Relaxed structures from a DFT study of one N2 molecule on free-standing monolayer h-BN with a triangular nine-atom hole (six B and three N) whose 9 rim atoms each carry one H

They can include metastable forms, forms that only their symmetry keeps from distorting, and reference structures, such as a clean host or a free molecule. Many lattices were held, and may come from another functional. Learned potentials proposed many of the starting structures, and made any amorphous part.

A sheet (42 B, 9 H and 47 N atoms), relaxed in r2SCAN+rVV10:
98
Lattice="14.9898 8.6544 0 -14.9898 8.6544 0 0 0 14" pbc="T T F"
H -13.188 7.654 5.112
H -11.87 9.843 5.056
N -12.339 7.164 5.357
N -11.068 9.347 5.414
B -11.13 7.92 5.535
H 0.481 14.16 5.509
N 1.345 13.688 5.733
B 2.577 14.418 5.663
N -9.924 7.218 5.906
B -9.934 10.119 5.85
N 3.804 13.718 5.97
N 5.008 2.901 6.073
B -9.938 5.783 6.052
B -8.695 7.951 6.084
N -8.701 9.397 6.074
B 1.273 12.305 6.123
H -2.49 1.985 6.244
B 3.769 3.637 6.25
B 6.255 3.628 6.226
N 2.524 11.582 6.216
B 3.783 12.29 6.167
N -8.707 5.071 6.291
N 3.763 5.086 6.256
N 6.254 5.072 6.328
B 2.514 5.814 6.322
B 5.009 5.803 6.298
N -7.46 7.235 6.294
N 5.009 7.246 6.348
N 2.512 7.259 6.331
B 3.763 7.974 6.339
N 1.264 9.434 6.348
N 3.765 9.416 6.346
B -7.469 10.124 6.254
B 2.519 10.144 6.314
N -7.481 11.567 6.287
N 5.025 11.571 6.325
H 0.017 1.959 6.44
N -2.482 2.978 6.41
N 0.017 2.968 6.435
B -1.231 3.662 6.434
B 1.266 3.661 6.428
N 1.263 5.104 6.37
B -7.461 5.792 6.373
B 0.017 5.827 6.423
N 0.018 7.269 6.417
B -6.22 7.964 6.394
B 1.265 7.988 6.365
N -6.224 9.406 6.374
B 5.016 10.131 6.384
B 0.018 10.167 6.406
N 0.019 11.622 6.399
B 6.276 12.287 6.396
N 2.516 2.978 6.452
N -6.219 5.072 6.533
N -1.228 5.105 6.482
B -2.48 5.816 6.526
B 7.495 5.792 6.485
N -4.974 7.247 6.502
N -2.477 7.26 6.506
B -3.727 7.975 6.501
B -1.23 7.989 6.464
B 6.255 7.963 6.462
N -3.729 9.418 6.487
N -1.228 9.435 6.47
N 6.259 9.406 6.48
B -4.98 10.132 6.458
B -2.482 10.146 6.506
N -4.988 11.572 6.512
B -6.24 12.288 6.454
H 2.525 1.984 6.62
B -6.22 3.629 6.637
B -3.735 3.638 6.611
N -3.728 5.087 6.599
N 8.742 5.071 6.559
B -4.975 5.804 6.558
N 7.494 7.235 6.566
B 7.504 10.124 6.606
N -2.486 11.585 6.594
N 7.515 11.567 6.573
B -3.744 12.293 6.652
B -1.234 12.31 6.671
N -4.974 2.903 6.791
B 9.976 5.785 6.784
B 8.73 7.951 6.773
N 8.735 9.397 6.788
N -3.765 13.722 6.842
N 9.96 7.218 6.94
B 9.968 10.119 7.012
N -1.301 13.696 7.045
B -2.534 14.425 7.129
B 11.17 7.921 7.3
H -0.44 14.168 7.279
N 12.384 7.168 7.449
N 11.104 9.346 7.441
H 13.235 7.654 7.692
H 11.907 9.84 7.798
N 1.697 15.334 8.719
N 2.752 15.126 8.944

A sheet (42 B, 9 H and 47 N atoms), relaxed in r2SCAN+rVV10:
98
Lattice="14.9898 8.6544 0 -14.9898 8.6544 0 0 0 14" pbc="T T F"
H -13.197 7.621 5.223
H -11.887 9.811 5.181
N -12.347 7.13 5.461
N -11.083 9.316 5.534
B -11.14 7.887 5.643
H 0.471 14.129 5.626
B 2.567 14.388 5.785
N 1.333 13.661 5.866
N -9.933 7.185 6.009
B -9.947 10.087 5.967
N 3.794 13.687 6.088
B -9.948 5.751 6.161
B -8.704 7.919 6.19
N -8.712 9.365 6.183
N -9.994 11.523 6.194
B 1.262 12.275 6.247
N 2.513 11.551 6.335
B -8.747 12.25 6.345
B 3.771 12.259 6.285
H -2.499 1.954 6.362
B 3.757 3.605 6.377
N -8.716 5.039 6.399
N 6.242 5.039 6.449
N 3.751 5.053 6.385
B 4.997 5.771 6.423
N -7.47 7.203 6.401
B -7.481 10.092 6.365
B 2.507 10.113 6.434
N -7.493 11.535 6.402
N 5.014 11.539 6.441
N -2.492 2.947 6.534
N 1.252 5.073 6.5
B -7.47 5.76 6.482
B 2.503 5.783 6.451
N 0.006 7.237 6.543
N 2.501 7.228 6.459
N 4.997 7.214 6.473
B -6.231 7.932 6.505
B 3.751 7.942 6.463
B 1.254 7.957 6.491
N -6.235 9.374 6.485
N 1.252 9.402 6.47
N 3.753 9.385 6.467
B 0.007 10.135 6.526
B 5.005 10.099 6.503
N 0.007 11.59 6.518
B 6.265 12.255 6.508
H 0.009 1.927 6.584
N 0.006 2.936 6.567
N 2.504 2.946 6.582
B -1.241 3.63 6.562
B 1.254 3.63 6.559
N -6.23 5.04 6.646
N -1.239 5.073 6.609
B 0.006 5.795 6.551
B 7.483 5.76 6.605
N -4.985 7.215 6.618
N -2.488 7.229 6.63
B -3.739 7.943 6.621
B 6.243 7.931 6.584
B -1.241 7.957 6.588
N -3.74 9.386 6.606
N -1.239 9.403 6.592
N 6.247 9.374 6.6
B -4.992 10.1 6.572
B -2.494 10.114 6.626
N -5 11.54 6.626
B -6.252 12.256 6.569
H 2.509 1.951 6.742
B -3.745 3.606 6.731
N 8.73 5.039 6.676
N -3.739 5.055 6.721
B -4.985 5.772 6.675
B -2.49 5.784 6.65
N 7.482 7.202 6.687
B 7.492 10.092 6.723
N 7.504 11.535 6.686
N -2.498 11.552 6.713
B -6.231 3.597 6.751
B -3.756 12.261 6.769
B -1.247 12.277 6.788
B 9.963 5.753 6.901
B 8.717 7.919 6.893
N 8.723 9.365 6.907
N 10.004 11.525 6.907
N -3.777 13.69 6.959
N 9.947 7.186 7.058
B 9.957 10.087 7.128
N -1.314 13.664 7.158
B -2.546 14.394 7.239
B 11.158 7.89 7.412
H -0.449 14.135 7.381
N 11.093 9.314 7.555
N -2.616 15.793 7.552
H -1.764 16.286 7.775
H 11.898 9.807 7.909
N -13.947 8.426 8.014
N 1.436 16.444 8.819

A sheet (42 B, 9 H and 47 N atoms), relaxed in r2SCAN+rVV10:
98
Lattice="14.9898 8.6544 0 -14.9898 8.6544 0 0 0 14" pbc="T T F"
N 13.39 8.081 5.17
N 14.062 8.409 5.975
H -11.902 9.812 6.117
H 1.76 16.291 6.249
N -11.095 9.317 6.465
N 2.615 15.796 6.459
B -11.159 7.892 6.6
H 0.451 14.138 6.624
N 1.315 13.665 6.843
B 2.547 14.396 6.764
N -9.947 7.187 6.945
B -9.957 10.088 6.89
N 3.779 13.69 7.038
B -9.962 5.753 7.097
B -8.716 7.92 7.112
N -8.722 9.366 7.104
N -10.004 11.525 7.113
B 1.248 12.277 7.21
B 3.758 12.261 7.225
H -2.508 1.95 7.274
B 3.747 3.606 7.294
N -8.728 5.039 7.319
N 3.74 5.055 7.298
B 4.987 5.772 7.337
N -7.48 7.202 7.315
B -7.491 10.092 7.286
N -7.503 11.535 7.324
N 2.5 11.552 7.282
B -8.757 12.251 7.263
N -2.502 2.945 7.429
N 6.231 5.04 7.365
N 1.241 5.073 7.409
B -7.482 5.76 7.393
B 2.492 5.784 7.365
N 2.49 7.229 7.379
N 4.987 7.215 7.387
B -6.241 7.931 7.418
B 3.74 7.943 7.383
B 1.243 7.957 7.416
N -6.246 9.374 7.405
N 1.241 9.403 7.408
N 3.742 9.386 7.392
B 2.495 10.114 7.371
B 4.994 10.1 7.423
N 5.002 11.54 7.365
B 6.254 12.256 7.425
H -0.004 1.926 7.455
N -0.004 2.935 7.461
N 2.495 2.948 7.499
B -1.251 3.629 7.458
B 1.244 3.63 7.465
N -6.24 5.039 7.548
N -1.25 5.072 7.51
B -0.004 5.795 7.46
B 7.473 5.76 7.522
N -4.996 7.214 7.525
N -2.499 7.227 7.541
N -0.005 7.237 7.461
B -3.749 7.942 7.536
B 6.232 7.932 7.496
B -1.252 7.957 7.51
N -3.751 9.385 7.533
N -1.251 9.402 7.529
N 6.237 9.375 7.512
B -5.003 10.099 7.499
B -0.005 10.135 7.473
N -0.005 11.59 7.481
B -6.263 12.255 7.496
B -3.755 3.605 7.627
N 8.718 5.039 7.602
N -3.749 5.053 7.616
B -4.996 5.771 7.575
B -2.501 5.782 7.552
N 7.472 7.203 7.599
B -2.505 10.113 7.564
B 7.482 10.092 7.632
N -5.012 11.539 7.561
N 7.494 11.535 7.593
H 2.502 1.955 7.672
N -2.511 11.551 7.663
B -3.769 12.259 7.714
B 8.749 12.25 7.653
B 9.95 5.752 7.837
B 8.707 7.92 7.809
N 8.714 9.365 7.816
N 9.995 11.523 7.807
B -1.26 12.275 7.751
N -3.792 13.688 7.908
N 9.935 7.186 7.988
B 9.947 10.087 8.035
N -1.331 13.661 8.132
B -2.564 14.389 8.21
B 11.142 7.888 8.356
H -0.469 14.129 8.372
N 12.35 7.132 8.533
N 11.082 9.316 8.471
H 13.2 7.622 8.771
H 11.884 9.811 8.83
